Relaxed structures from a DFT study of these cases:
- a 2-atom Ir cluster on TiN(111), with a full layer of O in the places of the next N
- a single Ir adatom on TiN(111), with a full layer of O in the places of the next N
- a 3-atom Ir cluster on TiN(111), with a full layer of O in the places of the next N
- a 4-atom Ir cluster on TiN(111), with a full layer of O in the places of the next N
- a 5-atom Ir cluster on TiN(111), with a full layer of O in the places of the next N
- a 6-atom Ir cluster on TiN(111), with a full layer of O in the places of the next N

They can include metastable forms and reference structures, such as a clean host or a free molecule. Learned potentials proposed many of the starting structures, and made any amorphous part.

A slab (Ir4N36O24Ti48, net moment 3.8 μB), relaxed in r2SCAN+rVV10 with the first 48 atoms held:
112
Lattice="10.3475 0 0 -5.1737 8.9612 0 0 0 27.7" pbc="T T F"
O 1.725 0 2
O 6.898 0 2
O -0.862 1.494 2
O 4.311 1.494 2
O 1.725 2.987 2
O 6.898 2.987 2
O -0.862 4.481 2
O 4.311 4.481 2
O -3.449 5.974 2
O 1.725 5.974 2
O -0.862 7.468 2
O 4.311 7.468 2
Ti 3.449 0 2.95
Ti 8.623 0 2.95
Ti 0.862 1.494 2.95
Ti 6.036 1.494 2.95
Ti -1.725 2.987 2.95
Ti 3.449 2.987 2.95
Ti 0.862 4.481 2.95
Ti 6.036 4.481 2.95
Ti -1.725 5.974 2.95
Ti 3.449 5.974 2.95
Ti -4.312 7.468 2.95
Ti 0.862 7.468 2.95
N 0 0 4.17
N 5.174 0 4.17
N 2.587 1.494 4.17
N 7.761 1.494 4.17
N 0 2.987 4.17
N 5.174 2.987 4.17
N -2.587 4.481 4.17
N 2.587 4.481 4.17
N 0 5.974 4.17
N 5.174 5.974 4.17
N -2.587 7.468 4.17
N 2.587 7.468 4.17
Ti 1.725 0 5.389
Ti 6.898 0 5.389
Ti -0.862 1.494 5.389
Ti 4.311 1.494 5.389
Ti 1.725 2.987 5.389
Ti 6.898 2.987 5.389
Ti -0.862 4.481 5.389
Ti 4.311 4.481 5.389
Ti -3.449 5.974 5.389
Ti 1.725 5.974 5.389
Ti -0.862 7.468 5.389
Ti 4.311 7.468 5.389
N 0.861 1.495 6.606
N 6.035 1.492 6.606
N 3.456 2.99 6.604
N 8.618 2.993 6.605
N 0.857 4.482 6.595
N 6.036 4.484 6.617
N -1.737 5.974 6.612
N 3.459 5.974 6.616
N 0.857 7.466 6.595
N 6.036 7.464 6.617
N -1.729 8.956 6.605
N 3.456 8.958 6.604
Ti 2.596 1.496 7.79
Ti 7.77 1.49 7.791
Ti -0.006 2.999 7.813
Ti 5.177 2.988 7.829
Ti 2.573 4.469 7.779
Ti 7.751 4.48 7.84
Ti -0.005 5.974 7.808
Ti -2.596 7.468 7.838
Ti 2.572 7.478 7.779
Ti -0.006 8.949 7.812
Ti -5.171 8.96 7.829
Ti 5.19 5.974 7.854
N 6.903 0 9.041
N 4.316 1.507 9.034
N 9.49 1.48 9.034
N 1.729 2.987 9.041
N -0.847 4.473 9.043
N 1.705 5.974 9.028
N -0.847 7.475 9.042
N 6.891 3.007 9.078
N 4.31 4.471 9.057
N 6.876 5.974 9.14
N 4.311 7.476 9.057
N -3.457 8.941 9.078
Ti 3.481 0.064 10.228
Ti 8.655 2.924 10.228
Ti -1.662 5.974 10.183
Ti 3.386 5.975 10.24
Ti 0.881 1.489 10.266
Ti 6.056 1.499 10.266
Ti 3.441 3.001 10.283
Ti 0.838 4.466 10.317
Ti 0.838 7.485 10.318
Ti 3.442 8.949 10.282
Ti 6.054 4.488 10.493
Ti -4.293 7.46 10.489
O 5.195 0.006 11.218
O -0.025 0.054 11.24
O 2.587 1.501 11.223
O 7.76 1.486 11.223
O 5.148 2.934 11.24
O 0.022 2.981 11.218
O 2.568 4.477 11.21
O 0.039 5.974 11.23
O 5.01 5.974 11.164
O 2.568 7.471 11.211
O -2.44 4.406 11.307
O -2.438 7.542 11.306
Ir 6.843 4.789 12.991
Ir -3.509 7.169 12.988
Ir 5.086 4.811 14.475
Ir 5.078 7.145 14.47

A slab (Ir4N36O24Ti48, net moment 0.9 μB), relaxed in r2SCAN+rVV10 with the first 48 atoms held:
112
Lattice="10.3475 0 0 -5.1737 8.9612 0 0 0 27.7" pbc="T T F"
O 1.725 0 2
O 6.898 0 2
O -0.862 1.494 2
O 4.311 1.494 2
O 1.725 2.987 2
O 6.898 2.987 2
O -0.862 4.481 2
O 4.311 4.481 2
O -3.449 5.974 2
O 1.725 5.974 2
O -0.862 7.468 2
O 4.311 7.468 2
Ti 3.449 0 2.95
Ti 8.623 0 2.95
Ti 0.862 1.494 2.95
Ti 6.036 1.494 2.95
Ti -1.725 2.987 2.95
Ti 3.449 2.987 2.95
Ti 0.862 4.481 2.95
Ti 6.036 4.481 2.95
Ti -1.725 5.974 2.95
Ti 3.449 5.974 2.95
Ti -4.312 7.468 2.95
Ti 0.862 7.468 2.95
N 0 0 4.17
N 5.174 0 4.17
N 2.587 1.494 4.17
N 7.761 1.494 4.17
N 0 2.987 4.17
N 5.174 2.987 4.17
N -2.587 4.481 4.17
N 2.587 4.481 4.17
N 0 5.974 4.17
N 5.174 5.974 4.17
N -2.587 7.468 4.17
N 2.587 7.468 4.17
Ti 1.725 0 5.389
Ti 6.898 0 5.389
Ti -0.862 1.494 5.389
Ti 4.311 1.494 5.389
Ti 1.725 2.987 5.389
Ti 6.898 2.987 5.389
Ti -0.862 4.481 5.389
Ti 4.311 4.481 5.389
Ti -3.449 5.974 5.389
Ti 1.725 5.974 5.389
Ti -0.862 7.468 5.389
Ti 4.311 7.468 5.389
N 0.874 1.491 6.606
N 6.029 1.482 6.609
N -1.72 2.989 6.606
N 3.446 2.976 6.606
N 0.869 4.47 6.598
N 6.048 4.494 6.594
N -1.723 5.986 6.615
N 3.446 5.971 6.607
N -4.298 7.468 6.61
N 0.852 7.472 6.615
N -1.724 8.96 6.611
N 3.432 8.957 6.594
Ti 10.314 0 7.749
Ti 5.192 3.016 7.749
Ti 7.756 1.489 7.791
Ti 0.017 2.972 7.808
Ti -2.581 4.491 7.816
Ti 2.592 4.458 7.807
Ti 0.02 5.939 7.782
Ti 5.181 5.977 7.792
Ti 2.575 7.468 7.817
Ti 2.607 1.459 7.885
Ti -2.555 7.496 7.882
Ti -0.04 8.948 7.883
N 9.481 1.489 9.046
N 4.347 1.552 9.007
N 1.737 2.966 9.048
N 6.911 3.006 9.034
N 4.317 4.482 9.046
N 6.899 5.968 9.049
N 4.29 7.466 9.035
N -3.517 8.96 9.007
N 1.73 8.957 9.049
N -0.862 4.48 9.059
N 1.725 5.974 9.06
N -0.839 7.429 9.06
Ti 6.009 1.534 10.183
Ti 3.47 2.915 10.248
Ti 0.901 4.411 10.24
Ti -4.33 7.512 10.186
Ti 8.612 0.017 10.313
Ti 0.915 1.439 10.25
Ti 6.025 4.498 10.316
Ti -1.73 6.05 10.265
Ti 0.797 7.511 10.271
Ti -1.703 3.007 10.357
Ti 3.42 5.965 10.358
O 7.787 1.512 11.209
O -0.009 2.97 11.213
O 5.187 2.997 11.222
O 2.607 4.48 11.213
O 7.755 4.463 11.222
O 5.144 5.961 11.209
O 2.604 7.463 11.222
O 5.159 8.955 11.223
O 5.31 0.127 11.316
O 0.065 5.859 11.301
O -2.761 7.412 11.316
O 2.567 1.526 11.367
Ti -1.72 8.953 12.091
Ir -0.375 6.639 13.095
Ir 5.31 0.015 13.545
Ir -2.65 7.369 13.554
Ir -1.015 7.767 15.267

A slab (Ir4N36O24Ti48, net moment 3 μB), relaxed in RPBE with the first 48 atoms held:
112
Lattice="10.3475 0 0 -5.1737 8.9612 0 0 0 27.7" pbc="T T F"
O 1.725 0 2
O 6.898 0 2
O -0.862 1.494 2
O 4.311 1.494 2
O 1.725 2.987 2
O 6.898 2.987 2
O -0.862 4.481 2
O 4.311 4.481 2
O -3.449 5.974 2
O 1.725 5.974 2
O -0.862 7.468 2
O 4.311 7.468 2
Ti 3.449 0 2.95
Ti 8.623 0 2.95
Ti 0.862 1.494 2.95
Ti 6.036 1.494 2.95
Ti -1.725 2.987 2.95
Ti 3.449 2.987 2.95
Ti 0.862 4.481 2.95
Ti 6.036 4.481 2.95
Ti -1.725 5.974 2.95
Ti 3.449 5.974 2.95
Ti -4.312 7.468 2.95
Ti 0.862 7.468 2.95
N 0 0 4.17
N 5.174 0 4.17
N 2.587 1.494 4.17
N 7.761 1.494 4.17
N 0 2.987 4.17
N 5.174 2.987 4.17
N -2.587 4.481 4.17
N 2.587 4.481 4.17
N 0 5.974 4.17
N 5.174 5.974 4.17
N -2.587 7.468 4.17
N 2.587 7.468 4.17
Ti 1.725 0 5.389
Ti 6.898 0 5.389
Ti -0.862 1.494 5.389
Ti 4.311 1.494 5.389
Ti 1.725 2.987 5.389
Ti 6.898 2.987 5.389
Ti -0.862 4.481 5.389
Ti 4.311 4.481 5.389
Ti -3.449 5.974 5.389
Ti 1.725 5.974 5.389
Ti -0.862 7.468 5.389
Ti 4.311 7.468 5.389
N 8.624 0.005 6.641
N 0.866 1.496 6.64
N 6.032 1.492 6.643
N -1.725 2.991 6.641
N 3.454 2.984 6.642
N 0.865 4.484 6.639
N 6.035 4.478 6.642
N -1.73 5.973 6.642
N 3.454 5.978 6.644
N -4.311 7.467 6.643
N 0.86 7.473 6.641
N -1.727 8.955 6.642
Ti 0.002 0.006 7.872
Ti 5.162 0.004 7.894
Ti 2.596 1.488 7.877
Ti 7.756 1.504 7.874
Ti 0.005 2.993 7.866
Ti 5.182 2.986 7.887
Ti 2.593 4.476 7.857
Ti 7.751 4.485 7.889
Ti -0.001 5.979 7.863
Ti 5.191 5.97 7.891
Ti -2.588 7.462 7.885
Ti 2.584 7.477 7.858
N -0.855 1.479 9.122
N 4.313 1.497 9.14
N 1.718 2.988 9.125
N 6.894 2.987 9.144
N -0.847 4.481 9.118
N 4.308 4.478 9.131
N 1.718 5.976 9.122
N 6.895 5.974 9.146
N -0.854 7.476 9.136
N 4.303 7.474 9.123
N -3.449 8.96 9.138
N 1.724 8.96 9.137
Ti 8.636 2.943 10.332
Ti 3.432 2.976 10.348
Ti -1.707 5.985 10.31
Ti 3.452 0.023 10.387
Ti 0.867 1.485 10.393
Ti 6.038 1.488 10.374
Ti 0.856 4.475 10.415
Ti 6.022 4.484 10.363
Ti 3.44 5.967 10.372
Ti 0.845 7.477 10.418
Ti 6.03 7.467 10.379
Ti 3.445 8.957 10.408
O 5.115 5.983 11.313
O 2.58 7.47 11.349
O -0.007 0.011 11.368
O 2.571 1.496 11.371
O 7.772 1.493 11.36
O 0.016 2.99 11.353
O -2.471 4.44 11.405
O 2.577 4.492 11.354
O 0.018 5.969 11.359
O 0.001 8.952 11.37
O 5.116 2.969 11.518
O -2.587 7.513 11.5
Ir 5.405 3.893 13.413
Ir -3.262 6.919 13.437
Ir 7.628 4.635 13.464
Ir 5.888 5.594 15.095

A slab (Ir4N36O24Ti48, net moment 1.9 μB), relaxed in PBEsol with the first 48 atoms held:
112
Lattice="10.3475 0 0 -5.1737 8.9612 0 0 0 27.7" pbc="T T F"
O 1.725 0 2
O 6.898 0 2
O -0.862 1.494 2
O 4.311 1.494 2
O 1.725 2.987 2
O 6.898 2.987 2
O -0.862 4.481 2
O 4.311 4.481 2
O -3.449 5.974 2
O 1.725 5.974 2
O -0.862 7.468 2
O 4.311 7.468 2
Ti 3.449 0 2.95
Ti 8.623 0 2.95
Ti 0.862 1.494 2.95
Ti 6.036 1.494 2.95
Ti -1.725 2.987 2.95
Ti 3.449 2.987 2.95
Ti 0.862 4.481 2.95
Ti 6.036 4.481 2.95
Ti -1.725 5.974 2.95
Ti 3.449 5.974 2.95
Ti -4.312 7.468 2.95
Ti 0.862 7.468 2.95
N 0 0 4.17
N 5.174 0 4.17
N 2.587 1.494 4.17
N 7.761 1.494 4.17
N 0 2.987 4.17
N 5.174 2.987 4.17
N -2.587 4.481 4.17
N 2.587 4.481 4.17
N 0 5.974 4.17
N 5.174 5.974 4.17
N -2.587 7.468 4.17
N 2.587 7.468 4.17
Ti 1.725 0 5.389
Ti 6.898 0 5.389
Ti -0.862 1.494 5.389
Ti 4.311 1.494 5.389
Ti 1.725 2.987 5.389
Ti 6.898 2.987 5.389
Ti -0.862 4.481 5.389
Ti 4.311 4.481 5.389
Ti -3.449 5.974 5.389
Ti 1.725 5.974 5.389
Ti -0.862 7.468 5.389
Ti 4.311 7.468 5.389
N 3.452 0.001 6.591
N 8.626 0.001 6.592
N 0.868 1.496 6.593
N 6.041 1.492 6.598
N -1.723 2.986 6.597
N 3.456 2.987 6.594
N 0.855 4.478 6.59
N 6.036 4.477 6.598
N -1.734 5.973 6.595
N 3.449 5.976 6.596
N -4.31 7.467 6.598
N 0.857 7.474 6.589
Ti -0.001 0.009 7.787
Ti 5.166 0.005 7.812
Ti 2.597 1.496 7.794
Ti 7.772 1.485 7.804
Ti 0.006 2.976 7.806
Ti 5.181 2.982 7.805
Ti 2.578 4.47 7.766
Ti 7.757 4.476 7.803
Ti -0.005 5.978 7.782
Ti 5.178 5.965 7.794
Ti -2.582 7.477 7.788
Ti 2.576 7.482 7.771
N 1.723 0 9.021
N -0.855 1.483 9.035
N 4.32 1.504 9.024
N 1.722 2.988 9.018
N 6.89 2.998 9.05
N -0.855 4.479 9.015
N 4.312 4.459 9.013
N 1.702 5.973 8.998
N 6.894 5.961 9.032
N -0.858 7.474 9.02
N 4.304 7.486 8.999
N 1.735 8.959 9.029
Ti 3.476 0.038 10.234
Ti 0.866 1.489 10.247
Ti 6.058 1.476 10.228
Ti 3.408 2.968 10.214
Ti 8.626 2.975 10.244
Ti -1.701 5.988 10.2
Ti 3.38 5.969 10.197
Ti -4.297 7.452 10.244
Ti 8.639 0.004 10.263
Ti 0.838 4.474 10.271
Ti 0.857 7.489 10.259
Ti 6.045 4.472 10.358
O 5.048 5.973 11.021
O 2.584 1.488 11.197
O 7.785 1.489 11.199
O 0.012 2.993 11.194
O -2.517 4.48 11.18
O 2.563 4.495 11.167
O 0.014 5.976 11.186
O 2.586 7.455 11.183
O 0.01 8.952 11.197
O -2.524 7.533 11.264
O -5.121 8.949 11.313
O 5.143 2.905 11.367
Ir -4.008 7.494 12.766
Ir 5.512 4.122 12.92
Ir 4.739 6.163 13.934
Ir 7.096 5.549 13.95

A slab (Ir4N36O24Ti48, net moment 2.7 μB), relaxed in RPBE with the first 48 atoms held:
112
Lattice="10.3475 0 0 -5.1737 8.9612 0 0 0 27.7" pbc="T T F"
O 1.725 0 2
O 6.898 0 2
O -0.862 1.494 2
O 4.311 1.494 2
O 1.725 2.987 2
O 6.898 2.987 2
O -0.862 4.481 2
O 4.311 4.481 2
O -3.449 5.974 2
O 1.725 5.974 2
O -0.862 7.468 2
O 4.311 7.468 2
Ti 3.449 0 2.95
Ti 8.623 0 2.95
Ti 0.862 1.494 2.95
Ti 6.036 1.494 2.95
Ti -1.725 2.987 2.95
Ti 3.449 2.987 2.95
Ti 0.862 4.481 2.95
Ti 6.036 4.481 2.95
Ti -1.725 5.974 2.95
Ti 3.449 5.974 2.95
Ti -4.312 7.468 2.95
Ti 0.862 7.468 2.95
N 0 0 4.17
N 5.174 0 4.17
N 2.587 1.494 4.17
N 7.761 1.494 4.17
N 0 2.987 4.17
N 5.174 2.987 4.17
N -2.587 4.481 4.17
N 2.587 4.481 4.17
N 0 5.974 4.17
N 5.174 5.974 4.17
N -2.587 7.468 4.17
N 2.587 7.468 4.17
Ti 1.725 0 5.389
Ti 6.898 0 5.389
Ti -0.862 1.494 5.389
Ti 4.311 1.494 5.389
Ti 1.725 2.987 5.389
Ti 6.898 2.987 5.389
Ti -0.862 4.481 5.389
Ti 4.311 4.481 5.389
Ti -3.449 5.974 5.389
Ti 1.725 5.974 5.389
Ti -0.862 7.468 5.389
Ti 4.311 7.468 5.389
N 8.626 0.004 6.641
N 0.861 1.497 6.641
N 6.034 1.49 6.641
N -1.726 2.992 6.64
N 3.452 2.984 6.641
N 0.866 4.483 6.642
N 6.036 4.479 6.641
N -1.726 5.974 6.642
N 3.456 5.974 6.644
N -4.311 7.469 6.641
N 0.866 7.466 6.642
N -1.726 8.956 6.64
Ti 0.006 0.002 7.883
Ti 2.589 1.484 7.868
Ti 7.763 1.503 7.868
Ti -0.003 2.996 7.875
Ti 5.18 2.986 7.883
Ti -2.588 4.488 7.878
Ti 2.595 4.476 7.863
Ti 0.001 5.974 7.878
Ti 5.194 5.974 7.887
Ti -2.588 7.461 7.877
Ti 2.596 7.473 7.863
Ti -0.004 8.953 7.875
N 1.723 0.002 9.133
N -0.86 1.488 9.129
N 4.314 1.5 9.128
N 1.725 2.989 9.133
N 6.897 2.986 9.133
N -0.854 4.479 9.131
N 4.305 4.479 9.131
N 1.723 5.974 9.132
N 6.896 5.974 9.142
N -0.854 7.47 9.131
N 4.305 7.47 9.131
N 1.725 8.96 9.133
Ti 3.448 0.027 10.348
Ti 8.622 2.96 10.347
Ti -1.711 5.974 10.307
Ti 8.623 0.003 10.401
Ti 0.86 1.492 10.391
Ti 6.034 1.495 10.39
Ti 3.449 2.984 10.399
Ti 0.854 4.477 10.426
Ti 6.003 4.48 10.362
Ti 3.453 5.974 10.382
Ti 0.854 7.472 10.424
Ti 6.005 7.468 10.361
O 5.166 5.974 11.349
O -0.003 0.011 11.36
O 2.583 1.497 11.362
O 7.757 1.49 11.362
O 0.007 2.992 11.357
O 5.171 2.977 11.36
O 2.58 4.48 11.353
O 0.019 5.974 11.355
O 2.581 7.469 11.353
O 0.007 8.957 11.357
O 7.772 4.441 11.483
O -2.575 7.508 11.484
Ir -2.673 4.813 13.522
Ir -2.674 7.135 13.522
Ir -2.74 4.814 15.839
Ir -2.748 7.139 15.839

A slab (Ir4N36O24Ti48, net moment 1.8 μB), relaxed in PBEsol with the first 48 atoms held:
112
Lattice="10.3475 0 0 -5.1737 8.9612 0 0 0 27.7" pbc="T T F"
O 1.725 0 2
O 6.898 0 2
O -0.862 1.494 2
O 4.311 1.494 2
O 1.725 2.987 2
O 6.898 2.987 2
O -0.862 4.481 2
O 4.311 4.481 2
O -3.449 5.974 2
O 1.725 5.974 2
O -0.862 7.468 2
O 4.311 7.468 2
Ti 3.449 0 2.95
Ti 8.623 0 2.95
Ti 0.862 1.494 2.95
Ti 6.036 1.494 2.95
Ti -1.725 2.987 2.95
Ti 3.449 2.987 2.95
Ti 0.862 4.481 2.95
Ti 6.036 4.481 2.95
Ti -1.725 5.974 2.95
Ti 3.449 5.974 2.95
Ti -4.312 7.468 2.95
Ti 0.862 7.468 2.95
N 0 0 4.17
N 5.174 0 4.17
N 2.587 1.494 4.17
N 7.761 1.494 4.17
N 0 2.987 4.17
N 5.174 2.987 4.17
N -2.587 4.481 4.17
N 2.587 4.481 4.17
N 0 5.974 4.17
N 5.174 5.974 4.17
N -2.587 7.468 4.17
N 2.587 7.468 4.17
Ti 1.725 0 5.389
Ti 6.898 0 5.389
Ti -0.862 1.494 5.389
Ti 4.311 1.494 5.389
Ti 1.725 2.987 5.389
Ti 6.898 2.987 5.389
Ti -0.862 4.481 5.389
Ti 4.311 4.481 5.389
Ti -3.449 5.974 5.389
Ti 1.725 5.974 5.389
Ti -0.862 7.468 5.389
Ti 4.311 7.468 5.389
N 0.861 1.495 6.591
N 6.035 1.493 6.591
N -1.729 2.994 6.592
N 3.455 2.989 6.592
N 0.857 4.482 6.584
N 6.036 4.484 6.602
N -1.736 5.974 6.596
N 3.459 5.974 6.6
N 0.857 7.467 6.584
N 6.036 7.465 6.602
N -1.729 8.954 6.592
N 3.455 8.96 6.591
Ti 0.003 0 7.801
Ti 2.591 1.496 7.771
Ti 7.765 1.491 7.771
Ti -0.005 2.994 7.792
Ti 5.177 2.987 7.801
Ti 2.575 4.474 7.761
Ti 7.752 4.486 7.819
Ti -0.007 5.974 7.786
Ti 5.186 5.974 7.827
Ti -2.596 7.463 7.819
Ti 2.575 7.474 7.761
Ti -0.005 8.955 7.792
N 6.902 0 9.009
N 4.318 1.508 9.004
N 9.491 1.479 9.004
N 1.729 2.988 9.009
N 6.89 3.001 9.037
N -0.851 4.475 9.012
N 4.313 4.475 9.025
N 1.709 5.974 8.999
N -0.851 7.474 9.012
N 4.313 7.474 9.025
N -3.457 8.948 9.037
N 6.878 5.974 9.093
Ti 3.477 0.059 10.187
Ti 0.88 1.487 10.234
Ti 6.054 1.5 10.234
Ti 8.651 2.929 10.186
Ti 3.447 2.993 10.238
Ti -1.664 5.974 10.151
Ti 3.394 5.974 10.227
Ti 3.447 8.955 10.239
Ti 0.839 4.466 10.264
Ti 0.84 7.483 10.264
Ti 6.049 4.487 10.39
Ti -4.298 7.462 10.389
O 5.025 5.975 11.142
O -0.018 0.044 11.203
O 5.194 0.008 11.175
O 2.586 1.503 11.182
O 7.76 1.485 11.182
O 5.156 2.944 11.203
O 0.02 2.979 11.175
O 2.569 4.477 11.167
O 0.033 5.974 11.184
O 2.569 7.472 11.167
O -2.459 4.397 11.28
O -2.459 7.551 11.281
Ir 6.907 4.818 12.964
Ir -3.442 7.129 12.964
Ir 5.565 4.835 14.83
Ir 5.566 7.115 14.83

A slab (Ir5N36O24Ti48, net moment 5.2 μB), relaxed in r2SCAN+rVV10 with the first 48 atoms held:
113
Lattice="10.3475 0 0 -5.1737 8.9612 0 0 0 27.7" pbc="T T F"
O 1.725 0 2
O 6.898 0 2
O -0.862 1.494 2
O 4.311 1.494 2
O 1.725 2.987 2
O 6.898 2.987 2
O -0.862 4.481 2
O 4.311 4.481 2
O -3.449 5.974 2
O 1.725 5.974 2
O -0.862 7.468 2
O 4.311 7.468 2
Ti 3.449 0 2.95
Ti 8.623 0 2.95
Ti 0.862 1.494 2.95
Ti 6.036 1.494 2.95
Ti -1.725 2.987 2.95
Ti 3.449 2.987 2.95
Ti 0.862 4.481 2.95
Ti 6.036 4.481 2.95
Ti -1.725 5.974 2.95
Ti 3.449 5.974 2.95
Ti -4.312 7.468 2.95
Ti 0.862 7.468 2.95
N 0 0 4.17
N 5.174 0 4.17
N 2.587 1.494 4.17
N 7.761 1.494 4.17
N 0 2.987 4.17
N 5.174 2.987 4.17
N -2.587 4.481 4.17
N 2.587 4.481 4.17
N 0 5.974 4.17
N 5.174 5.974 4.17
N -2.587 7.468 4.17
N 2.587 7.468 4.17
Ti 1.725 0 5.389
Ti 6.898 0 5.389
Ti -0.862 1.494 5.389
Ti 4.311 1.494 5.389
Ti 1.725 2.987 5.389
Ti 6.898 2.987 5.389
Ti -0.862 4.481 5.389
Ti 4.311 4.481 5.389
Ti -3.449 5.974 5.389
Ti 1.725 5.974 5.389
Ti -0.862 7.468 5.389
Ti 4.311 7.468 5.389
N 8.63 0.006 6.599
N 0.856 1.501 6.613
N 6.043 1.505 6.594
N -1.72 3.002 6.616
N 3.45 2.996 6.599
N 0.858 4.485 6.614
N 6.047 4.492 6.616
N -1.725 5.973 6.625
N 3.458 5.973 6.614
N -4.306 7.466 6.613
N 0.858 7.458 6.607
N -1.731 8.953 6.607
Ti 0.004 -0.001 7.831
Ti 5.18 0.011 7.762
Ti 2.596 1.499 7.766
Ti 7.767 1.495 7.811
Ti 0.001 3.006 7.844
Ti 5.171 2.993 7.811
Ti 2.585 4.483 7.831
Ti 5.189 5.985 7.844
Ti 2.586 7.478 7.766
Ti -2.575 4.501 7.885
Ti 0.004 5.967 7.861
Ti -2.596 7.468 7.861
N 6.917 0.026 9.01
N 4.325 1.523 9.01
N 9.495 1.471 9.036
N 6.892 2.977 9.04
N 4.287 4.477 9.036
N -0.861 7.47 9.04
N 1.714 2.995 9.07
N -0.84 4.491 9.138
N -3.452 5.999 9.138
N 1.701 5.969 9.053
N 4.324 7.462 9.07
N -3.442 8.938 9.052
Ti 3.514 0.077 10.199
Ti 0.916 1.426 10.219
Ti 8.633 2.919 10.214
Ti 5.972 4.456 10.213
Ti 3.364 5.988 10.219
Ti 0.896 7.563 10.203
Ti 6.065 1.543 10.324
Ti 3.411 3.018 10.312
Ti 3.495 8.944 10.308
Ti -1.745 5.939 10.383
Ti 0.773 4.49 10.506
Ti -4.26 7.395 10.507
O 5.2 0.046 11.206
O 10.337 0 11.242
O 7.751 1.435 11.223
O 2.607 1.504 11.215
O 5.128 2.949 11.223
O 2.592 4.471 11.242
O 2.585 7.49 11.215
O 0.01 2.773 11.325
O 7.629 4.253 11.278
O 4.984 5.875 11.326
O 0.093 6.206 11.268
O -2.433 7.665 11.267
Ir -0.021 3.959 12.925
Ir -2.168 5.206 12.916
Ir 6.027 6.443 12.925
Ir 0.005 6.273 13.504
Ir -2.327 7.623 13.494

A slab (Ir5N36O24Ti48, net moment 4.8 μB), relaxed in r2SCAN+rVV10 with the first 48 atoms held:
113
Lattice="10.3475 0 0 -5.1737 8.9612 0 0 0 27.7" pbc="T T F"
O 1.725 0 2
O 6.898 0 2
O -0.862 1.494 2
O 4.311 1.494 2
O 1.725 2.987 2
O 6.898 2.987 2
O -0.862 4.481 2
O 4.311 4.481 2
O -3.449 5.974 2
O 1.725 5.974 2
O -0.862 7.468 2
O 4.311 7.468 2
Ti 3.449 0 2.95
Ti 8.623 0 2.95
Ti 0.862 1.494 2.95
Ti 6.036 1.494 2.95
Ti -1.725 2.987 2.95
Ti 3.449 2.987 2.95
Ti 0.862 4.481 2.95
Ti 6.036 4.481 2.95
Ti -1.725 5.974 2.95
Ti 3.449 5.974 2.95
Ti -4.312 7.468 2.95
Ti 0.862 7.468 2.95
N 0 0 4.17
N 5.174 0 4.17
N 2.587 1.494 4.17
N 7.761 1.494 4.17
N 0 2.987 4.17
N 5.174 2.987 4.17
N -2.587 4.481 4.17
N 2.587 4.481 4.17
N 0 5.974 4.17
N 5.174 5.974 4.17
N -2.587 7.468 4.17
N 2.587 7.468 4.17
Ti 1.725 0 5.389
Ti 6.898 0 5.389
Ti -0.862 1.494 5.389
Ti 4.311 1.494 5.389
Ti 1.725 2.987 5.389
Ti 6.898 2.987 5.389
Ti -0.862 4.481 5.389
Ti 4.311 4.481 5.389
Ti -3.449 5.974 5.389
Ti 1.725 5.974 5.389
Ti -0.862 7.468 5.389
Ti 4.311 7.468 5.389
N 3.445 0.004 6.609
N 0.865 1.498 6.615
N 6.033 1.492 6.608
N -1.717 2.985 6.612
N 3.449 2.989 6.614
N 0.863 4.483 6.617
N 6.04 4.475 6.607
N -1.722 5.974 6.613
N 3.446 5.967 6.614
N -4.308 7.463 6.607
N 0.853 7.467 6.614
N 3.445 8.96 6.605
Ti 5.158 0.003 7.834
Ti 2.59 1.504 7.834
Ti 7.754 1.49 7.817
Ti 0.014 2.996 7.844
Ti 5.174 2.985 7.827
Ti -2.581 4.474 7.826
Ti 0.002 5.965 7.846
Ti 5.179 5.964 7.808
Ti -2.581 7.474 7.83
Ti 2.582 7.466 7.799
Ti 5.168 8.953 7.797
Ti 2.577 4.464 7.855
N 9.47 1.474 9.035
N 6.887 2.986 9.044
N 4.318 7.478 9.044
N -3.449 8.943 9.048
N 1.734 8.96 9.049
N 4.313 1.487 9.067
N 1.715 3.002 9.086
N -0.852 4.485 9.08
N 4.323 4.483 9.053
N -3.45 5.986 9.052
N 1.714 5.974 9.075
N -0.861 7.468 9.062
Ti 0.865 1.457 10.201
Ti 3.45 2.975 10.228
Ti 8.566 3.002 10.239
Ti 3.461 6.005 10.242
Ti 8.62 0.008 10.328
Ti 6.051 1.482 10.271
Ti 0.848 4.487 10.344
Ti 6.057 4.504 10.264
Ti -1.747 5.98 10.266
Ti -4.307 7.462 10.334
Ti 0.87 7.503 10.268
Ti -1.695 8.936 10.299
O 5.169 0.021 11.247
O 7.769 1.478 11.237
O -2.581 4.475 11.243
O 2.662 4.532 11.241
O 5.174 5.987 11.226
O -2.606 7.479 11.242
O 2.6 7.473 11.232
O 5.159 8.945 11.236
O 2.549 1.431 11.338
O -0.092 2.845 11.282
O 5.272 3.003 11.355
O -0.041 6.097 11.386
Ir 0.428 5.073 13.074
Ir 4.578 3.057 13.211
Ir 2.35 2.161 13.276
Ir 0.043 2.758 13.274
Ir 2.743 4.603 13.431
